Relaxed point defects in CuZn2InSe4 (I-42m)

Each is one defect in a periodic cell, named by the atoms that it adds and removes. Nearby atoms may have rearranged, and its site needn't be the most stable one. Unless it was free, the lattice is the bulk crystal's, which may come from another functional.

One Zn vacancy (Cu8In8Se32Zn15), relaxed in r2SCAN:
63
Lattice="-11.4691 0 0 0 -11.4691 0 17.2037 17.2037 11.4971" pbc="T T T"
Cu -0.069 -5.769 0.04
In -8.604 -2.872 0.018
In -2.863 -2.858 0.018
Cu -11.4 0.037 0.04
In -8.66 -8.672 0.07
In -2.809 -8.527 0.071
Se -7.097 -7.087 1.467
Se -4.39 -4.387 1.476
Se 1.347 -4.395 1.481
Se -7.078 -1.343 1.475
Se -1.348 -1.334 1.482
Se -4.372 1.357 1.467
Se -1.277 -7.132 1.559
Se 1.277 1.402 1.558
Zn -2.811 -5.763 2.815
Zn 2.812 0.034 2.815
Zn 2.836 -5.788 2.932
Zn -5.734 -2.865 2.873
Zn 0 -2.865 2.885
Zn -2.838 0.058 2.934
Zn -5.734 2.87 2.864
Se -1.468 1.593 4.191
Se 1.467 4.147 4.189
Se -1.513 -4.227 4.281
Se 4.213 -4.208 4.272
Se -4.213 -1.522 4.273
Se 1.513 -1.502 4.28
Se 4.204 1.523 4.266
Se -4.205 4.218 4.267
In 5.727 0.006 5.731
In -0.073 0.06 5.678
Cu -2.832 2.802 5.709
Cu 2.83 2.939 5.709
In 0.072 5.679 5.677
In 5.741 5.734 5.73
Cu 2.86 8.609 5.753
Cu 8.609 8.6 5.755
Se 1.513 1.519 7.196
Se 7.253 1.513 7.225
Se 4.215 4.227 7.225
Se 9.957 4.221 7.198
Se 1.509 7.249 7.222
Se 7.248 7.252 7.229
Se 4.221 9.956 7.228
Se 9.961 9.96 7.223
Zn 5.734 2.87 8.623
Zn 11.469 2.869 8.596
Zn 8.626 5.733 8.614
Zn 2.872 5.761 8.631
Zn 5.735 8.604 8.65
Zn 11.47 8.604 8.623
Zn 8.598 11.448 8.631
Zn 2.844 11.476 8.614
Se 7.092 4.388 10.02
Se 12.822 4.383 10.016
Se 4.384 7.091 10.048
Se 10.114 7.096 10.023
Se 7.086 10.117 10.048
Se 12.826 10.113 10.023
Se 4.377 12.82 10.02
Se 10.118 12.825 10.017
Cu 11.474 5.744 11.491
Cu 11.465 11.464 11.491
